Relaxed structures: amorphous Si72H28 at 1.887 g/cm³

A learned potential made each cell by melting and quenching, and DFT then relaxed it at 0 K.

A cell of the glass, at a fixed density (H34Si88), relaxed in r2SCAN+rVV10:
122
Lattice="13.0158 0 0 0 13.0158 0 0 0 13.0158" pbc="T T T"
Si 4.709 12.588 0.023
Si 3.542 10.574 0.061
Si 3.504 1.573 0.236
Si 2.445 6.536 0.292
Si 9.785 7.774 0.419
Si 5.304 9.059 0.534
Si 6.962 3.073 0.68
H 0.568 9.504 1.038
Si 12.589 10.618 0.982
Si 8.124 1.024 1.074
H 7.621 4.318 1.147
Si 7.214 10.375 1.109
Si 1.545 0.806 1.236
H 2.655 10.415 1.247
Si 4.75 3.314 1.368
Si 11.467 6.457 1.422
H 2.626 7.516 1.4
Si 6.425 12.507 1.538
H 8.943 8.026 1.63
Si 0.435 2.809 1.681
H 10.061 11.86 1.705
Si 10.27 4.511 1.946
H 4.914 8.573 1.9
H 7.829 9.747 2.31
H 12.322 11.063 2.381
H 8.964 4.844 2.566
H 11.904 7.312 2.568
Si 9.461 12.824 2.682
H 5.915 12.717 2.919
Si 11.504 2.833 2.956
Si 1.793 3.824 3.305
H 2.493 11.467 3.272
Si 2.088 12.903 3.317
H 6.706 3.115 3.649
Si 4.064 3.366 3.638
H 2.164 7.056 3.782
Si 11.166 0.733 3.935
H 9.469 10.154 4.051
Si 1.458 5.863 4.335
Si 3.767 1.146 4.398
H 7.081 6.217 4.366
H 10.26 6.237 4.381
H 7.254 11.057 4.416
Si 8.704 11.398 4.38
H 5.03 0.349 4.459
H 0.023 6.21 4.526
H 5.064 7.475 4.637
Si 0.358 0.336 4.8
H 8.028 1.468 4.768
Si 7.206 2.7 4.994
Si 0.767 2.671 5.096
H 12.873 8.703 5.114
Si 11.667 3.521 5.181
Si 6.016 6.569 5.36
Si 10.48 5.434 5.623
Si 4.698 4.613 5.726
H 7.277 9.154 5.761
H 3.725 9.929 5.857
Si 10.714 1.57 6.082
Si 8.509 4.262 6.208
Si 2.486 5.179 6.336
Si 12.566 8.763 6.572
H 5.924 11.837 6.647
Si 3.484 1.448 6.71
Si 5.567 2.58 6.742
Si 9.075 11.593 6.727
Si 0.857 11.963 6.705
Si 7.082 8.141 6.841
H 11.655 9.921 6.812
H 9.055 10.096 6.782
H 11.718 0.978 7.027
H 7.528 5.097 6.969
Si 1.69 3.073 7.155
Si 11.259 6.861 7.291
Si 3.531 10.072 7.336
Si 9.096 2.423 7.481
Si 7.008 12.136 7.64
Si 2.96 12.407 7.699
Si 1.512 8.952 7.918
Si 1.986 6.58 8.097
Si 9.162 7.706 8.075
Si 7.107 1.416 8.199
Si 5.464 9.003 8.404
Si 10.451 11.811 8.669
Si 12.836 5.858 8.815
Si 12.786 12.114 8.756
Si 12.866 3.494 8.853
Si 10.446 2.775 9.305
Si 9.936 9.541 9.369
Si 6.454 10.781 9.539
Si 3.603 5.928 9.695
Si 8.029 6.374 9.691
Si 0.643 10.188 9.781
Si 5.61 7.124 9.873
Si 3.192 12.927 9.994
Si 10.382 0.599 10.338
Si 8.739 4.206 10.327
Si 6.927 1.088 10.529
Si 11.817 9.073 10.738
Si 12.663 0.426 10.803
Si 0.676 2.551 10.817
H 3.007 8.69 10.824
Si 8.107 9.659 10.765
Si 5.328 12.456 10.777
Si 4.367 4.024 10.897
Si 0.02 7.054 10.864
Si 2.971 2.095 11.006
Si 2.388 7.366 11.128
Si 6.706 3.256 11.32
Si 2.113 11.252 11.326
H 9.665 4.673 11.736
Si 8.074 7.463 11.773
Si 8.686 0.22 11.91
Si 5.791 7.122 12.289
H 9.835 2.414 12.487
Si 8.809 10.957 12.492
Si 12.805 3.708 12.621
Si 0.542 12.339 12.702
Si 10.457 3.723 12.801
Si 10.818 9.78 12.78
Si 0.18 5.954 12.932
Si 4.357 5.194 12.984

A cell of the glass, at a fixed density (H34Si88), relaxed in r2SCAN+rVV10:
122
Lattice="13.0158 0 0 0 13.0158 0 0 0 13.0158" pbc="T T T"
Si 6.495 10.8 0.006
Si 2.615 3.875 0.073
Si 2.109 9.522 0.255
Si 3.753 5.93 0.446
Si 1.827 7.212 0.423
Si 9.641 9.516 0.531
Si 8.689 0.774 1.02
Si 12.157 2.661 0.969
Si 11.801 8.855 0.954
Si 0.198 10.717 0.978
Si 7.722 2.919 1.062
Si 4.753 11.846 1.098
Si 11.016 0.577 1.273
Si 7.25 6.722 1.264
Si 5.523 2.334 1.54
Si 1.313 2.911 1.736
H 4.756 8.788 1.704
Si 11.173 4.602 1.849
Si 3.764 9.898 1.826
Si 2.27 0.822 1.916
H 4.162 5.882 1.888
Si 7.861 10.267 1.852
Si 11.989 6.852 2.433
H 4.916 3.328 2.473
Si 7.675 4.77 2.525
Si 1.253 6.696 2.587
Si 5.716 0.25 2.679
Si 0.814 12.197 2.666
Si 7.891 12.441 2.729
H 3.323 0.922 2.964
Si 7.211 8.337 2.976
H 3.18 9.841 3.193
Si 1.525 4.524 3.365
H 1.917 7.722 3.444
Si 11.71 12.769 3.356
H 6.535 4.644 3.485
Si 9.666 4.519 3.648
H 1.499 11.322 3.649
H 5.966 8.394 3.788
H 8.327 7.935 3.886
H 5.067 0.265 4.019
H 2.87 4.392 3.997
H 8.651 12.588 3.991
H 8.036 1.921 4.293
Si 11.088 6.106 4.543
H 11.193 9.594 4.53
H 3.225 12.23 4.629
Si 9.231 2.579 4.918
Si 11.59 10.984 4.933
Si 12.901 4.619 4.995
Si 11.049 1.158 5.102
H 2.813 2.438 5.075
H 1.338 9.589 5.508
H 1.75 7.112 5.656
H 8.754 12.151 5.942
Si 2.455 12.437 5.887
Si 12.722 2.503 6
Si 0.723 10.854 6.028
Si 1.938 1.732 6.057
H 9.011 7.787 6.23
H 4.918 2.44 6.303
Si 1.381 5.818 6.295
Si 10.202 12.291 6.273
H 2.632 5.041 6.534
Si 10.178 6.91 6.536
H 6.78 0.911 6.582
H 6.851 8.196 6.932
H 12.354 9.063 6.953
Si 5.449 1.32 7.127
Si 8.646 3.039 7.183
H 7.189 3.393 7.192
H 0.494 10.688 7.487
H 6.868 10.998 7.468
Si 4.081 12.49 7.573
H 5.275 6.573 7.744
Si 11.803 7.984 7.808
Si 9.594 5.068 7.904
H 2.456 9.217 8.053
Si 0.272 6.268 8.244
Si 6.331 7.548 8.169
Si 2.052 2.483 8.337
Si 12.698 2.556 8.34
Si 10.498 12.658 8.504
Si 5.942 11.364 8.586
Si 12.717 0.26 8.731
Si 8.986 1.378 8.948
Si 11.71 4.637 8.956
H 8.429 10.33 9.216
Si 7.969 6.203 9.257
Si 3.166 0.634 9.37
Si 2.93 8.819 9.418
Si 5.326 1.617 9.464
Si 5.27 9.232 9.498
Si 2.893 4.311 9.64
Si 2.062 6.576 9.714
Si 9.791 10.774 9.653
Si 11.006 8.847 9.808
Si 7.088 0.179 9.924
Si 4.992 3.565 10.614
Si 9.566 7.217 10.63
Si 9.947 2.36 10.914
Si 6.788 5.067 10.979
Si 11.383 5.678 11.033
Si 12.966 0.436 11.056
Si 1.741 10.081 11.052
Si 2.069 12.506 11.113
H 7.567 8.751 11.196
Si 1.176 4.121 11.284
Si 12.634 8.825 11.522
Si 12.305 2.63 11.628
Si 0.59 6.545 11.588
Si 6.139 8.902 11.632
H 9.818 1.109 11.744
Si 9.785 11.196 11.918
Si 8.502 3.87 12.08
Si 7.862 12.519 12.131
Si 5.78 6.668 12.484
Si 4.283 2.355 12.567
Si 11.833 12.133 12.612
Si 3.333 0.23 12.914
Si 9.061 7.357 12.926
Si 10.151 5.322 12.965

A cell of the glass, at a fixed density (H34Si87), relaxed in r2SCAN+rVV10:
121
Lattice="12.967 0 0 0 12.967 0 0 0 12.967" pbc="T T T"
H 8.129 8.508 0.034
H 0.552 8.42 0.136
Si 3.344 7.163 0.221
H 0.691 11.158 0.179
Si 11.362 1.003 0.482
Si 3.973 10.777 0.499
Si 0.374 2.288 0.793
H 0.511 5.732 0.77
Si 8.056 7.431 1.074
Si 1.794 11.438 1.143
Si 8.741 3.872 1.198
H 10.982 8.568 1.247
H 7.874 10.609 1.432
Si 7.371 12.018 1.51
Si 4.166 1.183 1.613
Si 1.653 6.268 1.583
Si 4.3 8.781 1.609
Si 1.869 0.721 1.668
Si 5.082 12.066 2.047
H 10.811 11.428 2.089
Si 4.629 4.635 2.251
H 1.147 7.465 2.291
Si 10.105 7.892 2.253
H 0.12 9.343 2.487
Si 10.743 12.867 2.488
Si 7.727 2.405 2.64
Si 6.339 8.114 2.566
Si 5.449 2.588 2.903
Si 0.639 3.228 2.918
Si 2.457 4.605 2.998
Si 8.502 0.283 3.108
Si 1.159 10.229 3.079
H 12.717 7.829 3.592
Si 3.176 9.195 3.643
Si 8.889 4.148 3.691
Si 5.389 6.304 3.697
Si 1.128 1.118 3.798
Si 11.609 6.861 3.808
H 9.976 10.759 4.03
Si 9.594 9.32 4.094
Si 4.289 11.324 4.2
Si 12.609 4.813 4.32
Si 12.085 0.179 4.362
Si 7.306 9.135 4.505
Si 7.221 5.399 4.85
Si 3.53 7.231 5.023
Si 0.088 11.125 5.005
Si 2.713 0.005 5.098
Si 5.75 1.943 5.114
Si 1.937 5.236 5.219
Si 7.506 0.232 5.27
Si 10.692 3.807 5.258
H 12.037 10.085 5.315
Si 6.343 11.107 5.403
Si 10.76 8.006 5.669
Si 11.198 1.633 5.974
H 4.665 4.535 6.036
Si 7.404 7.353 6.085
Si 6.03 3.92 6.24
Si 3.781 1.607 6.294
Si 1.54 11.768 6.718
Si 9.322 0.46 6.876
H 6.182 7.233 6.944
H 6.23 10.76 6.852
H 9.808 12.006 6.923
Si 2.175 3.421 6.98
Si 3.701 8.53 7.004
H 0.576 8.999 6.96
H 12.043 5.684 7.155
Si 9.377 7.002 7.225
H 2.211 8.537 7.192
Si 10.695 5.03 7.314
Si 12.138 8.791 7.367
Si 12.858 2.246 7.598
Si 3.583 10.905 7.567
Si 4.553 0.122 7.937
H 11.574 10.077 7.873
H 7.831 5.527 8.023
Si 0.831 0.263 8.418
H 9.489 7.742 8.516
H 12.126 7.807 8.485
Si 5.809 3.444 8.57
Si 11.375 3.491 9.031
Si 8.633 0.895 9.106
Si 6.322 1.151 9.123
Si 3.495 3.422 9.063
Si 2.884 1.139 9.191
Si 4.111 7.939 9.225
H 7.176 8.438 9.235
Si 7.08 5.324 9.3
H 0.753 9.496 9.32
H 3.157 6.896 9.716
Si 3.62 10.175 9.787
Si 6.259 7.437 9.857
Si 9.509 2.733 10.352
H 10.94 7.317 10.419
H 8.859 10.872 10.397
Si 1.438 10.094 10.509
Si 0.481 12.284 10.616
Si 9.228 12.273 10.769
Si 8.672 4.928 10.923
Si 12.278 4.358 11.003
H 0.936 7.114 11.144
Si 5.841 0.423 11.291
Si 2 1.024 11.324
Si 10.751 6.128 11.292
H 6.39 7.596 11.335
Si 5.054 11.133 11.39
Si 3.569 3.764 11.525
H 6.265 10.255 11.488
Si 1.269 3.292 11.849
Si 11.388 12.265 11.779
H 11.474 3.524 11.968
Si 1.513 8.215 11.978
Si 4.091 1.571 12.287
Si 7.881 0.268 12.485
H 11.361 10.947 12.493
Si 9.451 2.112 12.687
H 10.714 6.584 12.711
Si 4.852 5.286 12.918
Si 7.405 5.379 12.942

A cell of the glass, at a fixed density (H34Si87), relaxed in r2SCAN+rVV10:
121
Lattice="12.967 0 0 0 12.967 0 0 0 12.967" pbc="T T T"
Si 4.528 0.151 0.217
Si 9.013 4.286 0.296
H 4.61 5.828 0.323
Si 9.722 12.084 0.317
Si 6.598 1.238 0.527
Si 5.474 10.97 0.727
Si 6.787 3.539 0.772
H 2.782 6.909 0.832
Si 0.029 8.882 1.046
Si 3.721 8.029 1.086
Si 0.622 1.13 1.209
H 0.366 4.371 1.288
H 0.624 7.537 1.297
Si 2.942 1.395 1.378
Si 12.45 3.174 1.4
Si 1.327 10.806 1.468
H 9.452 4.764 1.641
H 4.981 7.508 1.707
Si 9.196 8.319 1.95
H 6.675 3.855 2.225
H 9.149 6.853 2.212
Si 11.244 9.295 2.413
Si 10.765 11.603 2.469
Si 2.912 9.605 2.628
Si 6.994 0.439 2.671
H 11.707 3.265 2.691
H 7.769 12.121 2.684
Si 0.031 12.397 2.675
Si 4.981 10.555 3.052
H 9.19 2.683 3.636
Si 3.202 1.206 3.668
Si 8.42 9.318 3.906
Si 5.071 12.709 3.882
Si 8.011 1.916 4.139
H 12.592 5.78 4.14
H 6.362 4.678 4.182
Si 1.025 0.56 4.519
Si 12.255 8.927 4.483
Si 9.528 11.384 4.513
Si 1.657 9.164 4.585
Si 6.26 9.25 4.616
H 5.751 7.845 4.665
H 9.075 8.286 4.774
H 11.198 2.038 4.884
Si 6.371 3.384 4.928
H 3.383 4.084 5.018
Si 4.084 2.769 5.108
Si 11.979 6.712 5.131
H 0.01 3.636 5.18
H 3.227 6.288 5.376
H 10.557 6.337 5.359
H 3.94 10.954 5.398
Si 12.559 2.234 5.468
Si 8.387 0.206 5.677
Si 2.429 7.396 5.975
Si 10.936 10.176 5.976
Si 6.104 12.4 5.984
Si 2.663 10.672 6.139
H 10.011 9.133 6.519
Si 1.752 12.779 6.575
H 1.899 4.333 6.747
H 6.079 6.801 6.735
Si 6.669 10.26 6.774
Si 0.378 6.876 7.008
Si 3.231 1.656 7.053
Si 6.897 3.791 7.131
H 9.606 5.514 7.337
Si 3.331 8.907 7.512
Si 4.939 0.309 7.802
Si 12.262 1.926 7.83
Si 5.937 5.828 7.864
Si 8.538 0.404 8.027
Si 2.461 3.709 7.979
H 0.377 5.72 7.958
Si 11.883 10.724 8.033
Si 8.895 4.474 8.135
H 9.787 7.559 8.149
Si 0.091 12.712 8.199
Si 6.63 1.777 8.264
Si 0.059 8.705 8.469
Si 5.269 9.598 8.461
Si 8.083 11.18 8.549
Si 3.965 5.239 8.932
Si 10.415 2.931 8.965
Si 0.68 3.146 9.354
Si 9.8 8.164 9.512
Si 2.14 8.788 9.454
Si 10.061 10.462 9.498
H 0.784 12.678 9.526
Si 4.701 11.636 9.564
Si 7.478 5.622 9.681
Si 9.471 1.141 10.075
Si 2.55 6.597 10.218
Si 5.801 2.225 10.347
H 1.289 5.804 10.271
H 5.058 7.139 10.331
Si 11.961 7.942 10.353
Si 5.577 4.486 10.487
Si 5.796 8.439 10.458
Si 11.743 3.974 10.552
H 11.412 5.412 10.566
Si 6.876 11.737 10.554
Si 7.959 7.631 10.812
Si 2.99 10.517 10.824
H 12.57 6.732 10.931
Si 1.748 1.957 11.02
Si 3.915 1.098 11.116
Si 7.445 0.962 11.315
H 3.075 6.607 11.608
Si 10.839 0.751 11.944
Si 12.551 9.583 11.872
Si 10.398 10.357 11.869
Si 0.238 0.449 12.006
Si 1.191 11.291 12.097
Si 4.497 9.372 12.251
H 8.978 5.499 12.391
Si 3.176 2.969 12.626
Si 10.926 3.032 12.577
Si 4.944 4.524 12.677
Si 8.725 8.874 12.679
Si 7.598 10.95 12.701

A cell of the glass, at a fixed density (H34Si88), relaxed in r2SCAN+rVV10:
122
Lattice="13.0158 0 0 0 13.0158 0 0 0 13.0158" pbc="T T T"
H 9.281 8.476 0.031
Si 12.064 9.705 0.074
Si 4.614 12.176 0.077
H 3.312 3.434 0.195
Si 9.697 9.894 0.235
Si 3.061 7.985 0.45
H 7.588 6.646 0.536
Si 9.212 3.963 0.695
Si 3.588 10.202 1.011
H 6.521 2.256 1.102
Si 8.766 0.115 1.214
Si 12.059 1.222 1.178
H 7.67 12.18 1.561
Si 7.901 2.217 1.671
Si 1.277 1.536 1.763
H 0.921 4.635 1.814
H 2.946 7.354 1.794
H 6.226 4.601 1.958
H 11.121 6.075 1.963
H 6.638 10.251 2.046
Si 12.944 9.809 2.229
Si 10.22 5.009 2.527
Si 4.696 12.759 2.476
Si 5.26 10.423 2.603
Si 1.981 10.809 2.628
Si 10.67 0.056 2.685
Si 0.86 3.554 2.845
H 0.01 8.422 2.792
Si 9.403 10.015 2.817
Si 2.425 0.055 3.174
Si 6.433 5.314 3.254
H 3.502 6.507 3.542
Si 11.453 11.014 3.504
H 1.964 3.852 3.815
Si 11.791 3.855 3.879
Si 8.604 5.99 3.895
H 0.914 6.235 3.901
Si 7.757 1.981 4.009
Si 6.284 0.062 4.2
H 2.253 8.167 4.33
Si 8.143 11.471 4.291
Si 4.617 6.073 4.424
Si 9.486 8.165 4.413
Si 2.566 9.606 4.559
Si 9.382 0.476 4.726
Si 12.839 5.744 4.798
H 7.052 7.842 4.848
Si 7.539 4.107 4.91
Si 4.87 9.898 4.868
Si 2.074 0.85 5.433
Si 11.546 7.587 5.41
H 12.48 8.761 5.416
Si 5.709 7.817 5.498
Si 12.296 11.39 5.762
H 2.338 5.972 5.92
Si 11.694 2.707 5.995
Si 8.745 9.817 5.986
Si 5.318 11.882 6.101
Si 3.492 5.031 6.188
Si 12.887 0.581 6.281
Si 1.483 10.502 6.403
Si 2.325 2.979 6.458
Si 0.385 4.297 6.549
H 4.914 1.758 6.565
Si 3.069 12.285 6.862
Si 7.447 3.631 7.149
Si 10.419 11.015 7.148
Si 9.193 13.006 7.131
Si 9.798 3.248 7.28
Si 11.244 7.142 7.677
Si 6.338 7.303 7.682
Si 5.647 2.289 7.754
Si 7.023 12.16 7.798
Si 7.899 8.935 8.023
Si 10.07 5.274 8.381
Si 7.712 5.549 8.443
Si 1.435 9.277 8.43
Si 3.538 5.363 8.515
Si 1.111 5.223 8.593
Si 0.27 12.944 8.631
Si 2.452 2.365 8.845
Si 9.735 1.584 8.859
Si 0.193 7.317 8.888
Si 2.603 0.086 9.027
Si 9.871 8.334 9.058
Si 6.13 0.637 9.311
Si 4.436 3.413 9.336
Si 10.7 10.437 9.44
Si 4.859 7.025 9.452
Si 7.26 10.56 9.515
Si 12.999 10.824 9.558
Si 3.458 8.915 9.717
Si 11.967 1.494 9.761
H 10.519 5.043 9.799
Si 0.5 3.341 9.858
H 9.625 7.533 10.293
H 12.836 7.508 10.329
Si 7.872 1.719 10.446
Si 5.092 10.435 10.387
Si 6.744 5.697 10.609
Si 4.346 12.651 10.643
Si 6.163 3.46 10.953
H 2.764 8.696 11.019
Si 9.065 11.085 11.085
H 5.326 9.792 11.723
H 2.523 1.631 11.805
Si 0.526 11.013 11.82
Si 9.063 0.263 11.922
Si 11.281 0.977 11.941
H 1.848 10.358 12.045
Si 0.338 3.894 12.129
H 9.528 6.525 12.127
H 5.702 3.163 12.341
H 0.7 12.408 12.307
H 0.586 5.345 12.372
Si 8.262 5.833 12.496
H 12.307 8.325 12.559
H 4.147 7.294 12.715
H 1.76 7.795 12.773
Si 2.134 2.569 12.898
H 6.054 11.796 12.911
Si 11.274 3.07 12.963

A cell of the glass, at a fixed density (H34Si87), relaxed in r2SCAN+rVV10:
121
Lattice="12.967 0 0 0 12.967 0 0 0 12.967" pbc="T T T"
Si 2.995 2.504 0.238
Si 9.182 5.629 0.193
Si 12.962 11.159 0.193
Si 11.123 4.341 0.349
Si 4.775 6.505 0.253
Si 0.962 1.438 0.413
H 9.019 0.796 0.504
Si 5.518 12.524 0.638
H 0.085 2.281 1.275
Si 1.595 12.396 1.326
Si 6.184 3.099 1.418
Si 4.401 8.408 1.522
Si 11.173 11.735 1.528
Si 4.649 1.433 1.62
Si 0.107 7.742 1.573
Si 6.584 9.135 1.611
Si 9.704 0.519 1.803
Si 2.622 4.265 1.789
Si 4.859 4.935 1.881
Si 10.686 8.016 1.951
Si 8.33 5.791 2.338
Si 6.647 11.315 2.264
Si 12.02 4.465 2.526
Si 8.971 11.373 2.455
Si 1.003 5.762 2.553
H 10.95 9.331 2.844
Si 8.15 8.047 2.922
Si 7.786 3.643 3.009
Si 10.478 6.062 3.141
Si 9.475 2.092 3.449
Si 11.798 10.707 3.488
Si 0.503 9.123 3.566
Si 2.103 12.361 3.585
Si 3.743 1.076 3.732
Si 4.035 8.596 3.879
Si 2.887 3.22 3.957
H 12.438 1.613 4.103
Si 11.57 2.832 4.098
Si 4.638 4.86 4.216
Si 2.378 10.171 4.391
H 0.917 12.789 4.396
Si 9.832 10.992 4.624
Si 6.288 11.559 4.551
Si 1.467 5.957 4.881
Si 6.671 4.076 5.021
H 7.68 11.807 5.019
Si 10.843 6.995 5.192
Si 7.636 8.038 5.202
Si 3.627 6.701 5.255
Si 0.043 7.663 5.348
Si 5.725 9.416 5.262
Si 5.209 0.456 5.435
Si 9.002 1.576 5.726
Si 9.717 8.961 5.734
Si 1.648 3.828 5.826
Si 7.746 5.85 6.117
Si 6.765 2.068 6.212
H 0.448 3.024 6.163
Si 10.652 3.199 6.242
Si 9.571 12.409 6.476
H 4.358 0.019 6.586
Si 10.031 5.422 6.67
Si 2.196 10.204 6.749
H 4.189 2.415 6.796
H 8.342 11.869 7.148
Si 4.415 9.492 7.208
H 2.007 11.606 7.232
Si 0.38 8.73 7.35
H 11.498 2.776 7.406
Si 3.337 3.459 7.43
H 4.221 4.651 7.571
Si 4.342 7.183 7.552
Si 11.064 9.454 7.642
H 6.552 2.235 7.682
H 7.443 9.463 7.845
H 12.534 12.259 7.791
Si 6.533 6.445 7.969
Si 11.15 11.779 8.061
H 5.109 10.327 8.222
H 8.359 3.563 8.668
Si 7.616 8.357 8.832
H 6.515 5.297 8.917
Si 10.527 5.83 8.924
Si 0.941 7.427 9.229
Si 9.926 8.084 9.178
H 10.74 12.205 9.428
H 2.674 1.156 9.458
Si 2.781 2.645 9.548
Si 3.213 7.14 9.672
Si 9.133 4.181 9.785
Si 12.646 5.607 9.983
H 3.717 10.298 9.97
H 0.481 10.324 10.166
H 9.981 3.097 10.369
Si 0.77 3.543 10.392
H 5.344 6.143 10.401
H 12.658 2.521 10.476
Si 0.159 8.974 10.74
Si 4.151 9.074 10.708
Si 6.518 8.823 10.818
Si 10.822 8.945 11.103
H 10.397 10.379 11.185
Si 4.154 3.388 11.331
H 7.014 1.811 11.543
Si 7.776 4.872 11.513
Si 3.356 5.618 11.536
Si 6.295 6.621 11.456
H 3.149 12.458 11.623
H 12.898 11.813 11.822
Si 6.41 3.079 12.044
H 0.249 1.14 12.115
Si 1.375 4.743 12.336
Si 12.445 6.042 12.425
H 6.376 12.778 12.415
Si 7.833 9.395 12.634
H 8.363 10.791 12.555
H 11.014 2.985 12.7
Si 9.695 7.918 12.826
Si 3.246 9.523 12.827
Si 0.985 9.058 12.883
Si 3.417 11.801 12.946
